Relaxed structures from a DFT study of one Ar atom in amorphous Si2N2O

They can include metastable forms, forms that only their symmetry keeps from distorting, and reference structures, such as a clean host or a free molecule. Many lattices were held, and may come from another functional. Learned potentials proposed many of the starting structures, and made any amorphous part.

A cell of the film with one added Ar (1 Ar, 44 N, 22 O and 44 Si atoms), relaxed in r2SCAN+rVV10:
111
Lattice="11.0211 -0.1372 0.0608 -0.1372 10.9211 0.0347 0.0607 0.0347 10.7902" pbc="T T T"
N 10.373 7.372 0.246
Si 1.753 1.736 0.298
Si 2.357 8.109 0.433
N 6.617 2.128 0.452
Si 9.262 6.144 0.756
O 5.88 6.983 0.822
N 3.048 0.746 0.902
Si 5.635 3.528 0.901
N 9.766 4.426 0.947
N 3.121 6.616 0.976
Si 6.317 0.57 1.172
O 9.851 9.853 1.224
O 1.218 2.875 1.306
Si 10.686 8.488 1.481
N 1.386 8.828 1.595
Si 0.048 3.857 1.826
O 7.621 0.094 2.019
N 4.527 2.793 2.049
N 8.304 6.755 2.137
N 6.073 4.739 2.169
O 0.964 5.156 2.225
Si 6.596 6.401 2.174
O 5.168 0.193 2.254
Si 3.913 1.233 2.316
Si 2.423 5.878 2.416
O 0.766 0.697 2.841
N 10.562 7.886 3.046
N 10.266 2.823 3.15
Si 4.819 4.06 3.153
O 3.492 4.948 3.172
Si 1.231 8.401 3.262
O 6.052 7.167 3.535
Si 7.623 0.06 3.663
N 2.051 6.976 3.703
Si 9.283 6.994 3.667
Si 10.611 1.256 3.862
N 3.448 0.889 3.951
O 7.74 3.305 3.986
O 9.447 5.4 3.974
Si 1.798 0.444 4.129
Si 9.255 3.802 4.11
N 9.268 0.181 4.243
N 6.375 1.043 4.386
N 7.296 9.423 4.45
N 1.527 9.649 4.36
O 5.246 3.567 4.637
Si 6.028 8.3 4.723
Si 4.875 0.239 4.873
Si 6.593 2.671 4.927
N 4.665 9.392 4.932
N 0.748 1.426 5.125
Si 1.864 6.435 5.344
N 9.196 7.861 5.275
Si 8.78 9.585 5.279
O 9.732 3.513 5.617
O 2.631 5.049 5.694
N 0.22 6.271 5.934
Si 1.641 9.276 6.003
N 5.554 7.388 6.225
N 2.522 7.796 6.193
Si 4.15 8.357 6.246
Si 10.371 7.527 6.54
N 4.931 0.68 6.565
N 6.954 2.759 6.596
Si 10.396 4.674 6.574
O 2.365 10.608 6.576
Si 0.858 2.099 6.696
N 0.152 9.192 6.73
O 8.856 10.083 6.846
N 0.66 3.834 7.043
Si 2.364 4.092 7.004
N 2.544 2.354 7.144
N 8.854 5.105 7.35
Si 5.912 1.72 7.51
Si 3.682 10.718 7.543
Si 7.506 4.034 7.649
Si 10.259 10.237 7.707
N 10.846 1.021 7.779
Si 5.917 6.767 7.836
N 4.116 9.126 7.774
N 6.131 5.071 7.89
O 3.357 4.746 8.119
N 10.125 7.189 8.222
O 7.384 7.386 8.222
N 4.89 2.687 8.505
Si 8.665 6.416 8.51
O 6.842 0.911 8.565
Si 3.298 2.088 8.66
Si 4.836 4.358 8.764
N 3.505 0.433 9.021
N 4.633 6.948 9.134
Si 3.481 8.265 9.079
N 7.931 3.301 9.179
Si 10.503 1.705 9.337
N 10.314 9.597 9.316
Si -0.011 8.129 9.406
O 10.449 3.301 9.464
N 1.739 8.046 9.55
Si 7.57 1.752 9.758
O 2.474 2.697 9.899
Ar 1.303 5.259 9.913
N 9.065 0.964 10.06
Si 9.172 4.102 10.135
N 8.589 5.725 10.055
N 0.473 1.015 10.425
N 5.004 4.62 10.481
N 3.703 9.064 10.609
Si 3.913 10.729 10.583
Si 10.049 10.684 10.63
O 5.572 10.783 10.716
Si 4.695 6.311 10.81

A cell of the film with one added Ar (1 Ar, 44 N, 22 O and 44 Si atoms), relaxed in r2SCAN+rVV10:
111
Lattice="11.0211 -0.1372 0.0608 -0.1372 10.9211 0.0347 0.0607 0.0347 10.7902" pbc="T T T"
Si 1.779 1.778 0.308
N 10.362 7.39 0.272
Si 2.347 8.067 0.438
N 6.626 2.139 0.465
Si 9.253 6.165 0.791
O 5.899 7.011 0.782
N 3.054 0.766 0.916
Si 5.652 3.552 0.914
N 9.793 4.458 0.959
N 3.134 6.592 0.979
Si 6.315 0.577 1.178
O 9.888 9.892 1.231
O 1.254 2.899 1.333
Si 10.697 8.513 1.493
N 1.401 8.816 1.6
Si 0.078 3.881 1.831
O 7.618 0.087 2.022
N 4.536 2.815 2.044
N 6.061 4.787 2.193
O 0.99 5.184 2.208
Si 6.562 6.469 2.172
N 8.284 6.781 2.178
O 5.173 0.218 2.271
Si 3.92 1.257 2.324
Si 2.446 5.88 2.437
O 0.78 0.698 2.844
N 10.31 2.821 3.146
N 10.572 7.921 3.06
Si 4.822 4.061 3.165
O 3.491 4.943 3.224
Si 1.246 8.41 3.272
O 5.917 7.327 3.437
Si 7.631 0.055 3.667
N 2.063 6.984 3.722
Si 9.32 6.992 3.673
Si 10.621 1.252 3.859
O 7.802 3.194 3.938
O 9.586 5.382 3.868
N 3.451 0.93 3.961
Si 1.808 0.463 4.134
Si 9.292 3.799 4.08
N 9.277 0.174 4.243
N 6.386 1.024 4.41
N 1.542 9.668 4.362
N 7.296 9.425 4.468
O 5.266 3.509 4.624
Si 5.974 8.369 4.707
Si 4.865 0.279 4.897
Si 6.635 2.643 4.924
N 4.628 9.448 4.952
N 0.751 1.437 5.13
Ar 7.11 5.575 5.169
N 9.22 7.866 5.285
Si 8.784 9.586 5.294
Si 1.871 6.458 5.37
O 9.7 3.576 5.616
O 2.654 5.091 5.763
N 0.225 6.291 5.959
Si 1.634 9.31 6.008
N 5.523 7.463 6.247
N 2.509 7.832 6.209
Si 4.124 8.413 6.27
N 4.925 0.712 6.591
N 6.969 2.779 6.606
Si 10.393 4.699 6.594
Si 10.38 7.55 6.561
O 2.356 10.647 6.58
Si 0.865 2.118 6.7
N 0.154 9.22 6.742
O 8.861 10.094 6.861
N 0.649 3.85 7.043
Si 2.346 4.13 7.063
N 2.542 2.39 7.17
N 8.884 5.107 7.424
Si 5.917 1.749 7.527
Si 3.663 10.761 7.565
Si 7.516 4.047 7.685
Si 10.267 10.262 7.724
N 10.848 1.053 7.79
Si 5.907 6.798 7.848
N 4.074 9.164 7.802
N 6.126 5.094 7.91
O 3.298 4.772 8.227
N 10.118 7.218 8.24
O 7.386 7.398 8.216
N 4.891 2.724 8.508
Si 8.666 6.438 8.542
O 6.847 0.948 8.593
Si 3.299 2.132 8.685
Si 4.823 4.39 8.787
N 3.493 0.475 9.044
N 4.629 6.965 9.134
Si 3.454 8.257 9.079
N 7.979 3.318 9.202
Si 10.537 1.762 9.35
N 10.359 9.617 9.334
Si -0.007 8.12 9.43
O 10.54 3.37 9.505
N 1.73 7.912 9.565
Si 7.599 1.777 9.781
O 2.491 2.765 9.927
N 9.104 1.005 10.074
Si 9.221 4.143 10.141
N 8.581 5.752 10.088
N 0.508 1.056 10.425
N 5.029 4.637 10.495
N 3.646 9.077 10.596
Si 3.896 10.738 10.595
Si 10.092 10.72 10.635
O 5.555 10.781 10.733
Si 4.704 6.32 10.808

A cell of the film with one added Ar (1 Ar, 44 N, 22 O and 44 Si atoms), relaxed in r2SCAN+rVV10:
111
Lattice="11.0211 -0.1372 0.0608 -0.1372 10.9211 0.0347 0.0607 0.0347 10.7902" pbc="T T T"
N 10.375 7.365 0.199
Si 1.769 1.771 0.276
N 6.657 2.12 0.426
Si 2.339 8.025 0.377
Si 9.258 6.148 0.708
O 5.828 6.947 0.831
N 3.019 0.739 0.889
Si 5.662 3.505 0.88
N 9.779 4.442 0.897
N 3.095 6.535 0.911
Si 6.291 0.568 1.139
O 9.921 9.873 1.181
O 1.231 2.898 1.291
Si 10.701 8.477 1.433
N 1.402 8.779 1.544
Si 0.041 3.864 1.787
O 7.598 0.071 1.98
N 4.548 2.761 2.017
N 8.295 6.749 2.091
O 5.159 0.164 2.234
N 6.082 4.711 2.157
O 0.941 5.164 2.205
Si 6.591 6.375 2.157
Si 3.91 1.211 2.291
Si 2.418 5.843 2.381
O 0.759 0.697 2.8
N 10.567 7.869 2.997
N 10.248 2.819 3.097
Si 4.818 4.03 3.127
O 3.476 4.899 3.138
Si 1.24 8.376 3.214
O 6.06 7.147 3.518
Si 7.611 0.046 3.626
Si 9.279 6.99 3.623
N 2.072 6.957 3.664
Si 10.602 1.254 3.819
N 3.444 0.884 3.927
O 9.421 5.395 3.939
O 7.732 3.287 3.966
Si 1.791 0.439 4.086
Si 9.244 3.795 4.068
N 9.259 0.176 4.201
N 1.528 9.639 4.3
N 6.366 1.028 4.359
N 7.291 9.414 4.428
O 5.239 3.545 4.617
Si 6.024 8.288 4.696
Si 4.869 0.228 4.852
Si 6.588 2.65 4.906
N 4.663 9.382 4.902
N 0.745 1.427 5.081
N 9.199 7.863 5.229
Si 8.78 9.586 5.249
Si 1.873 6.427 5.311
O 9.747 3.501 5.565
O 2.658 5.064 5.71
N 0.221 6.268 5.881
Si 1.642 9.273 5.943
N 2.515 7.797 6.149
N 5.527 7.364 6.184
Si 4.14 8.351 6.211
Si 10.396 4.671 6.52
Si 10.376 7.53 6.487
O 2.368 10.606 6.515
N 4.932 0.657 6.552
Si 0.863 2.11 6.649
N 6.958 2.728 6.573
N 0.159 9.193 6.674
O 8.875 10.083 6.819
N 0.657 3.843 7.004
Si 2.355 4.108 7.016
N 2.541 2.367 7.118
N 8.857 5.083 7.299
Si 5.918 1.694 7.498
Si 3.66 10.707 7.518
Si 7.513 4.01 7.613
N 10.858 1.038 7.739
N 4.094 9.112 7.744
Si 10.292 10.244 7.668
Si 5.908 6.723 7.777
N 6.117 5.029 7.85
O 7.388 7.333 8.09
O 3.313 4.738 8.181
N 10.119 7.193 8.167
Si 8.671 6.398 8.443
N 4.884 2.66 8.479
O 6.862 0.905 8.559
Si 3.282 2.087 8.637
Si 4.828 4.329 8.748
N 3.44 0.423 8.988
Si 3.477 8.217 9.034
N 7.989 3.288 9.135
N 4.654 6.925 9.102
Si 10.546 1.746 9.297
N 10.414 9.601 9.273
O 10.546 3.355 9.448
Si 0.009 8.092 9.357
N 1.744 7.876 9.496
Si 7.616 1.751 9.735
O 2.499 2.739 9.888
N 9.122 0.98 10.02
N 8.592 5.728 9.999
Si 9.22 4.118 10.079
N 0.515 1.046 10.375
Ar 7.532 8.976 10.382
N 5.036 4.588 10.456
N 3.65 9.041 10.555
Si 3.839 10.715 10.554
Si 10.116 10.697 10.58
O 5.476 10.848 10.683
Si 4.687 6.264 10.775

A cell of the film (44 N, 22 O and 44 Si atoms), relaxed in r2SCAN+rVV10:
110
Lattice="11.0211 -0.1372 0.0608 -0.1372 10.9211 0.0347 0.0607 0.0347 10.7902" pbc="T T T"
N 10.371 7.365 0.239
Si 1.766 1.757 0.305
N 6.624 2.116 0.444
Si 2.332 8.045 0.414
Si 9.258 6.146 0.751
O 5.859 6.988 0.839
N 3.048 0.748 0.907
Si 5.65 3.52 0.907
N 9.783 4.44 0.937
N 3.104 6.563 0.954
Si 6.31 0.555 1.16
O 9.871 9.858 1.209
O 1.228 2.883 1.324
Si 10.687 8.482 1.472
N 1.388 8.797 1.58
Si 0.05 3.863 1.822
O 7.614 0.08 2.012
N 4.54 2.786 2.051
N 8.298 6.759 2.13
N 6.076 4.737 2.178
O 0.956 5.162 2.229
Si 6.592 6.402 2.18
O 5.17 0.187 2.256
Si 3.919 1.229 2.318
Si 2.423 5.86 2.417
O 0.761 0.7 2.836
N 10.562 7.882 3.038
N 10.258 2.829 3.141
Si 4.821 4.054 3.158
O 3.485 4.929 3.183
Si 1.234 8.391 3.252
O 6.057 7.165 3.546
Si 7.617 0.06 3.658
N 2.062 6.97 3.7
Si 9.277 6.998 3.663
Si 10.607 1.262 3.857
N 3.448 0.891 3.952
O 7.736 3.296 3.987
O 9.426 5.404 3.973
Si 1.796 0.448 4.122
Si 9.247 3.804 4.104
N 9.264 0.186 4.237
N 1.529 9.65 4.343
N 6.371 1.041 4.389
N 7.295 9.427 4.455
O 5.244 3.562 4.644
Si 6.029 8.303 4.73
Si 4.872 0.241 4.881
Si 6.591 2.666 4.933
N 4.666 9.395 4.935
N 0.748 1.434 5.118
Si 1.869 6.437 5.347
N 9.195 7.87 5.269
Si 8.781 9.595 5.28
O 9.73 3.516 5.609
O 2.65 5.072 5.747
N 0.218 6.277 5.919
Si 1.642 9.283 5.987
N 5.55 7.393 6.231
N 2.52 7.806 6.185
Si 4.147 8.362 6.247
Si 10.372 7.535 6.528
N 4.929 0.677 6.576
N 6.952 2.755 6.602
Si 10.386 4.685 6.562
O 2.364 10.617 6.563
Si 0.858 2.115 6.689
N 0.157 9.198 6.718
O 8.868 10.092 6.848
N 0.645 3.85 7.042
Si 2.344 4.119 7.055
N 2.535 2.378 7.158
N 8.842 5.114 7.336
Si 5.907 1.723 7.521
Si 3.669 10.722 7.55
Si 7.504 4.035 7.649
Si 10.276 10.246 7.705
N 10.856 1.036 7.779
Si 5.915 6.764 7.838
N 4.092 9.124 7.779
N 6.117 5.065 7.891
O 3.295 4.757 8.221
N 10.118 7.193 8.207
O 7.378 7.387 8.223
N 4.879 2.697 8.502
Si 8.66 6.42 8.5
O 6.842 0.922 8.581
Si 3.287 2.103 8.672
Si 4.818 4.365 8.779
N 3.485 0.442 9.025
N 4.639 6.939 9.136
Si 3.464 8.229 9.065
N 7.985 3.298 9.166
Si 10.537 1.738 9.338
N 10.36 9.594 9.312
Si -0.005 8.098 9.397
O 10.54 3.346 9.49
N 1.731 7.893 9.534
Si 7.599 1.76 9.758
O 2.479 2.735 9.916
N 8.593 5.727 10.044
N 9.1 0.981 10.055
Si 9.218 4.118 10.118
N 0.501 1.028 10.418
N 5.03 4.614 10.489
N 3.639 9.053 10.583
Si 3.886 10.714 10.583
Si 10.084 10.692 10.617
O 5.545 10.76 10.718
Si 4.695 6.295 10.812

A cell of the film with one added Ar (1 Ar, 44 N, 22 O and 44 Si atoms), relaxed in r2SCAN+rVV10:
111
Lattice="11.2643 -0.0167 0.0338 -0.0167 10.9049 0.0564 0.0338 0.0564 10.6655" pbc="T T T"
N 0.91 2.77 0.229
Si 6.037 7.467 0.175
N 2.365 8.041 0.318
Si 0.919 8.964 0.344
Si 8.741 5.977 0.476
Si 0.386 1.112 0.57
O 1.755 5.365 0.629
N 7.047 6.257 0.858
N 3.46 3.269 0.995
N 6.485 10.725 0.97
Si 4.965 9.854 1.094
N 1.24 10.53 1.091
Si 1.845 3.84 1.163
Si 6.505 4.7 1.208
Si 1.871 6.805 1.379
O 5.315 8.276 1.406
O 5.696 2.292 1.638
N 0.336 7.694 1.613
O 10.626 1.097 1.849
N 9.624 5.672 1.909
O 7.658 3.947 2.01
Si 6.692 1.055 2.083
O 5.113 4.844 2.148
O 8.223 1.54 2.19
N 3.976 10.646 2.19
Si 4.484 3.112 2.299
Si 2.302 10.444 2.495
O 1.4 3.936 2.746
Si 10.475 6.935 2.747
N 2.883 6.487 2.754
Si 9.439 0.693 2.852
O 8.801 10.093 2.88
Si 8.801 4.567 2.957
Si 4.43 5.985 3.312
O 2.162 9.02 3.32
O 9.157 7.673 3.391
N 6.028 0.726 3.547
N 10.046 3.61 3.509
O 2.371 0.689 3.581
Si 4.154 0.698 3.673
N 4.134 2.526 3.796
Si 0.299 4.384 3.872
Si 2.996 7.787 3.931
N 4.727 7.515 4.015
Si 8.444 8.977 4.019
N 0.079 6.158 4.112
O 7.868 5.115 4.179
N 9.875 0.982 4.498
N 4.943 4.993 4.573
N 6.818 9.15 4.655
Si 10.142 2.61 4.891
Si 6.262 10.781 5
Si 4.694 3.402 5.133
Si 6.576 5.061 5.162
N 4.497 10.816 5.241
N 0.38 3.382 5.325
Si 5.774 7.962 5.321
N 9.296 9.382 5.384
N 2.381 7.317 5.455
Si 0.755 6.807 5.657
N 6.319 3.403 5.772
Si 9.169 0.107 5.868
N 6.747 6.625 5.938
N 7.447 0.653 6.053
N 9.027 2.831 6.114
O 3.626 3.234 6.32
Si 7.433 2.343 6.534
N 4.628 8.505 6.548
O 0.937 5.506 6.624
Si 3.769 10.086 6.577
N 0.135 8.069 6.717
Si 9.862 8.803 6.843
O 2.12 9.987 6.788
Si 0.645 3.938 6.918
Si 3.403 7.307 6.868
O 8.914 5.346 7.112
N 3.886 5.763 7.337
Si 7.746 6.492 7.348
N 10.063 10.518 7.364
Si 9.174 3.769 7.52
O 4.226 0.175 7.713
Si 3.298 4.095 7.659
N 8.666 7.93 7.804
Si 1.289 8.921 7.792
N 1.801 3.369 8.07
N 10.696 3.532 8.14
N 7.748 3.045 8.186
N 2.648 7.998 8.282
N 6.69 5.691 8.486
Si 4.957 5.714 8.707
O 6.528 0.216 8.967
N 4.291 4.126 8.996
Si 10.436 10.632 9.031
Si 4.893 0.202 9.147
Si 0.542 2.753 9.178
Ar 0.218 6.167 9.222
Si 7.279 4.254 9.286
N 0.405 9.38 9.291
Si 8.614 8.405 9.465
N 11.155 1.139 9.598
Si 3.546 8.232 9.745
O 4.484 1.584 9.871
N 4.732 6.964 9.87
N 9.021 10.072 9.862
N 7.031 8.614 10
O 8.669 4.762 10.081
N 4.327 9.775 10.128
Si 7.321 10.313 10.192
Si 4.602 3.123 10.291
O 9.365 7.35 10.434
N 6.166 3.869 10.507

A cell of the film with one added Ar (1 Ar, 44 N, 22 O and 44 Si atoms), relaxed in r2SCAN+rVV10:
111
Lattice="11.2643 -0.0167 0.0338 -0.0167 10.9049 0.0564 0.0338 0.0564 10.6655" pbc="T T T"
N 0.9 2.759 0.242
Si 6.056 7.453 0.179
N 2.362 8.04 0.322
Si 0.911 8.952 0.349
Si 8.78 5.963 0.435
Si 0.398 1.095 0.574
O 1.66 5.37 0.554
N 7.088 6.254 0.844
N 3.462 3.305 0.98
N 6.523 10.713 1.02
Si 1.829 3.86 1.147
Si 4.987 9.839 1.124
N 1.229 10.515 1.106
Si 6.532 4.702 1.191
Si 1.841 6.79 1.349
O 5.34 8.257 1.418
O 5.724 2.304 1.647
N 0.322 7.694 1.608
O 10.583 1.086 1.822
O 7.711 3.926 1.935
N 9.644 5.665 1.89
Si 6.69 1.054 2.145
O 5.146 4.85 2.141
N 3.966 10.619 2.201
Si 4.487 3.114 2.284
O 8.184 1.554 2.489
Si 2.294 10.418 2.501
O 1.399 3.977 2.735
N 2.865 6.465 2.722
Si 10.464 6.938 2.748
Si 9.475 0.683 2.92
Si 8.817 4.548 2.929
O 8.846 10.083 2.893
Si 4.418 5.984 3.285
O 2.131 8.999 3.327
O 9.137 7.66 3.394
N 10.066 3.612 3.517
O 2.351 0.668 3.584
N 5.958 0.713 3.565
Si 4.127 0.686 3.686
N 4.098 2.527 3.774
Si 0.306 4.413 3.879
Si 2.963 7.76 3.922
N 4.697 7.515 3.999
Si 8.44 8.975 4.026
O 7.84 5.099 4.115
N 0.067 6.176 4.128
N 9.97 0.976 4.545
N 4.913 4.996 4.556
N 6.806 9.154 4.653
Si 10.182 2.622 4.91
Si 6.242 10.782 5.015
Si 4.676 3.399 5.106
Si 6.56 5.059 5.115
Si 5.752 7.96 5.299
N 4.472 10.817 5.267
N 0.393 3.446 5.355
N 9.292 9.39 5.387
N 2.359 7.296 5.455
N 6.315 3.398 5.704
Si 0.727 6.822 5.686
Si 9.188 0.116 5.878
N 6.74 6.623 5.889
N 7.462 0.671 6.024
N 9.05 2.842 6.115
O 3.628 3.22 6.311
Si 7.437 2.37 6.488
N 4.617 8.491 6.544
Si 3.767 10.076 6.604
O 0.864 5.576 6.733
N 0.123 8.09 6.735
Si 9.849 8.813 6.847
O 2.123 9.98 6.827
Si 3.389 7.299 6.863
Si 0.619 3.996 6.965
O 8.908 5.374 7.077
N 3.872 5.755 7.322
Si 7.731 6.511 7.308
N 10.056 10.519 7.379
Si 9.162 3.804 7.512
Si 3.294 4.088 7.641
O 4.256 0.149 7.741
N 8.637 7.947 7.779
Si 1.289 8.901 7.816
N 7.689 3.117 8.106
N 1.791 3.388 8.075
N 10.673 3.581 8.193
N 2.647 7.974 8.295
N 6.665 5.736 8.451
Si 4.939 5.723 8.693
O 6.561 0.186 9.003
N 4.297 4.121 8.969
Si 10.465 10.61 9.035
Si 4.925 0.19 9.174
Si 0.547 2.753 9.184
Si 7.241 4.302 9.237
N 0.411 9.349 9.304
Si 8.652 8.373 9.455
N 11.239 1.103 9.575
Si 3.552 8.227 9.758
O 4.518 1.584 9.884
N 4.736 6.959 9.879
N 9.062 10.03 9.879
O 8.652 4.785 10.009
N 7.082 8.591 10.035
N 4.355 9.763 10.153
Si 7.361 10.288 10.232
Si 4.604 3.135 10.275
O 9.471 7.27 10.325
Ar 8.644 2.006 10.521
N 6.156 3.902 10.484

A cell of the film with one added Ar (1 Ar, 44 N, 22 O and 44 Si atoms), relaxed in r2SCAN+rVV10:
111
Lattice="11.2643 -0.0167 0.0338 -0.0167 10.9049 0.0564 0.0338 0.0564 10.6655" pbc="T T T"
N 0.901 2.775 0.241
Si 6.065 7.437 0.167
N 2.373 8.051 0.335
Si 0.923 8.97 0.34
Si 8.781 5.941 0.434
Si 0.387 1.118 0.566
O 1.653 5.385 0.565
N 7.09 6.239 0.834
N 3.442 3.304 0.994
N 6.497 10.697 0.972
Si 4.98 9.816 1.09
N 1.243 10.536 1.082
Si 1.816 3.875 1.158
Si 6.517 4.698 1.205
Si 1.841 6.803 1.358
O 5.342 8.241 1.402
O 5.662 2.266 1.624
N 0.319 7.717 1.595
O 10.623 1.104 1.842
N 9.63 5.688 1.899
O 7.656 3.938 2.014
Si 6.685 1.046 2.071
O 5.125 4.849 2.143
O 8.21 1.553 2.171
N 3.987 10.601 2.188
Si 4.47 3.112 2.296
Si 2.31 10.423 2.478
O 1.376 4.003 2.746
N 2.872 6.477 2.728
Si 10.456 6.973 2.733
Si 9.434 0.732 2.853
Si 8.793 4.587 2.946
O 8.79 10.133 2.89
Si 4.419 5.978 3.301
O 2.145 9.013 3.329
O 9.126 7.702 3.356
O 2.384 0.684 3.546
N 6.026 0.716 3.539
N 10.043 3.644 3.501
Si 4.163 0.675 3.663
N 4.133 2.512 3.794
Si 0.27 4.473 3.872
Si 2.979 7.77 3.925
N 4.713 7.507 4.012
Si 8.439 9.003 4.014
N 0.056 6.233 4.114
O 7.854 5.128 4.165
N 9.876 1.043 4.496
N 4.927 4.982 4.565
N 6.817 9.141 4.662
Si 10.136 2.68 4.906
Si 6.264 10.774 4.995
Si 4.685 3.392 5.133
Si 6.565 5.053 5.15
N 4.5 10.784 5.236
Si 5.774 7.94 5.316
N 0.306 3.583 5.37
N 9.314 9.421 5.361
N 2.377 7.286 5.452
Si 0.729 6.864 5.672
N 6.316 3.4 5.764
Si 9.169 0.144 5.86
N 6.739 6.608 5.931
N 7.441 0.66 6.041
N 9.033 2.826 6.149
Ar 1.265 1.173 6.233
O 3.62 3.209 6.326
Si 7.426 2.344 6.537
N 4.651 8.457 6.571
Si 3.837 10.03 6.593
N 0.119 8.125 6.722
O 0.858 5.654 6.76
Si 9.84 8.839 6.834
O 2.229 9.799 6.831
Si 3.4 7.27 6.873
Si 0.597 4.083 6.991
O 8.901 5.343 7.101
N 3.918 5.732 7.317
Si 7.74 6.489 7.337
N 10.012 10.537 7.378
Si 9.157 3.777 7.548
O 4.273 0.157 7.708
Si 3.303 4.09 7.657
N 8.644 7.945 7.766
Si 1.302 8.839 7.837
N 1.775 3.476 8.103
N 7.729 3.03 8.189
N 10.671 3.627 8.215
N 2.626 7.867 8.328
N 6.703 5.682 8.49
Si 4.971 5.687 8.702
O 6.557 0.184 8.983
N 4.314 4.093 8.981
Si 10.446 10.635 9.029
Si 4.919 0.18 9.157
Si 0.529 2.795 9.196
Si 7.269 4.234 9.293
N 0.419 9.373 9.293
Si 8.658 8.367 9.445
N 11.164 1.151 9.587
Si 3.553 8.185 9.756
O 4.492 1.56 9.883
N 4.748 6.93 9.879
N 9.06 10.032 9.885
N 7.085 8.576 10.017
O 8.672 4.695 10.087
N 4.35 9.737 10.118
Si 7.354 10.277 10.205
Si 4.598 3.108 10.297
O 9.463 7.231 10.287
N 6.159 3.861 10.517

A cell of the film with one added Ar (1 Ar, 44 N, 22 O and 44 Si atoms), relaxed in r2SCAN+rVV10:
111
Lattice="11.2643 -0.0167 0.0338 -0.0167 10.9049 0.0564 0.0338 0.0564 10.6655" pbc="T T T"
Si 6.075 7.455 0.147
N 0.878 2.799 0.238
N 2.402 8.079 0.317
Si 0.951 8.988 0.347
O 1.752 5.427 0.405
Si 8.781 5.949 0.411
Si 0.398 1.101 0.535
N 7.085 6.24 0.804
N 6.535 10.722 0.942
N 3.424 3.307 1.018
Si 1.806 3.951 1.095
Si 5.023 9.833 1.07
N 1.289 10.548 1.143
Si 6.521 4.694 1.181
Si 1.883 6.798 1.307
O 5.378 8.262 1.396
N 0.333 7.686 1.543
O 10.415 0.94 1.585
O 5.668 2.253 1.644
N 9.628 5.705 1.881
O 7.683 3.951 1.966
Si 6.695 1.039 2.077
O 5.152 4.813 2.139
O 8.18 1.617 2.246
N 4.037 10.628 2.166
Si 4.456 3.058 2.31
Si 2.403 10.306 2.525
O 1.287 4.344 2.625
N 2.925 6.423 2.674
Si 10.466 6.991 2.704
Si 9.396 0.715 2.805
Si 8.78 4.614 2.926
O 8.713 10.142 2.897
Ar 1.106 1.881 3.153
O 2.147 8.829 3.166
Si 4.449 5.926 3.278
O 9.129 7.72 3.307
N 6.083 0.641 3.549
N 10.033 3.695 3.514
Si 4.276 0.556 3.737
N 4.107 2.417 3.799
O 2.614 0.191 3.893
Si 0.24 4.556 3.873
Si 2.996 7.682 3.895
N 4.732 7.457 4.007
Si 8.445 8.99 4.015
O 7.815 5.137 4.131
N 0.023 6.288 4.145
N 9.909 1.052 4.439
N 4.912 4.919 4.553
N 6.854 9.104 4.708
Si 10.147 2.69 4.883
Si 6.362 10.756 5.044
Si 4.692 3.322 5.123
Si 6.547 5.024 5.142
N 0.351 3.55 5.34
Si 5.768 7.926 5.319
N 9.378 9.421 5.323
N 2.376 7.291 5.438
N 4.662 10.83 5.361
N 6.336 3.354 5.737
Si 0.729 6.88 5.686
Si 9.253 0.146 5.82
N 6.712 6.577 5.933
N 7.54 0.648 6.046
N 9.066 2.833 6.139
O 3.652 3.176 6.339
Si 7.468 2.33 6.527
N 4.628 8.472 6.548
Si 3.821 10.074 6.609
O 0.863 5.637 6.74
N 0.146 8.136 6.738
Si 9.867 8.84 6.814
O 2.17 9.972 6.796
Si 3.398 7.282 6.859
Si 0.616 4.059 6.963
O 8.904 5.348 7.09
N 3.895 5.737 7.316
Si 7.735 6.485 7.323
N 10.095 10.548 7.338
Si 9.175 3.787 7.539
Si 3.308 4.077 7.648
N 8.646 7.954 7.728
O 4.204 0.174 7.763
Si 1.32 8.932 7.809
N 1.787 3.416 8.058
N 7.747 3.03 8.173
N 10.689 3.633 8.2
N 2.65 7.964 8.285
N 6.695 5.674 8.479
Si 4.96 5.701 8.696
O 6.553 0.213 8.955
N 4.285 4.117 8.999
Si 10.48 10.644 9.002
Si 4.919 0.207 9.167
Si 0.543 2.792 9.176
Si 7.27 4.228 9.278
N 0.447 9.401 9.3
Si 8.663 8.379 9.409
N 11.23 1.146 9.545
Si 3.57 8.227 9.733
N 9.068 10.049 9.821
O 4.49 1.577 9.908
N 4.754 6.96 9.854
N 7.093 8.594 9.988
O 8.674 4.701 10.064
N 4.382 9.754 10.118
Si 7.369 10.299 10.163
Si 4.586 3.126 10.305
O 9.456 7.239 10.257
N 6.162 3.844 10.503
